Relaxed crystal structures

Cs2CaCl4 (I4/mmm), relaxed in PBE:
{"group": "I4/mmm", "cell": {"a": 5.44, "c": 17.472}, "sites": [["Ca", "2a", 0, 0, 0], ["Cs", "4e", 0, 0, 0.356], ["Cl", "4c", 0, 0.5, 0], ["Cl", "4e", 0, 0, 0.157]]}

Cs3Lu2Cl9 (P-3m1), relaxed in PBE:
{"group": "P-3m1", "cell": {"a": 7.559, "c": 9.606}, "sites": [["Cs", "1a", 0, 0, 0], ["Cs", "2d", "1/3", "2/3", 0.6373], ["Lu", "2d", "1/3", "2/3", 0.1706], ["Cl", "3e", 0.5, 0, 0], ["Cl", "6i", 0.172, 0.828, 0.3108]]}

CsLuCl4 (I41/a), relaxed in PBE:
{"group": "I4_1/a", "origin": 2, "cell": {"a": 7.562, "c": 16.372}, "sites": [["Lu", "4a", 0, 0.25, 0.125], ["Cs", "4b", 0, 0.25, 0.625], ["Cl", "16f", 0.1506, 0.0236, 0.2085]]}

CsLuCl4 (P2/c), relaxed in PBE:
{"group": "P2/c", "cell": {"a": 7.465, "b": 8.9, "c": 6.906, "beta": 88.74}, "sites": [["Lu", "2e", 0, 0.1351, 0.25], ["Cs", "2f", 0.5, 0.6629, 0.25], ["Cl", "4g", 0.186, 0.9148, 0.426], ["Cl", "4g", 0.2307, 0.326, 0.3437]]}
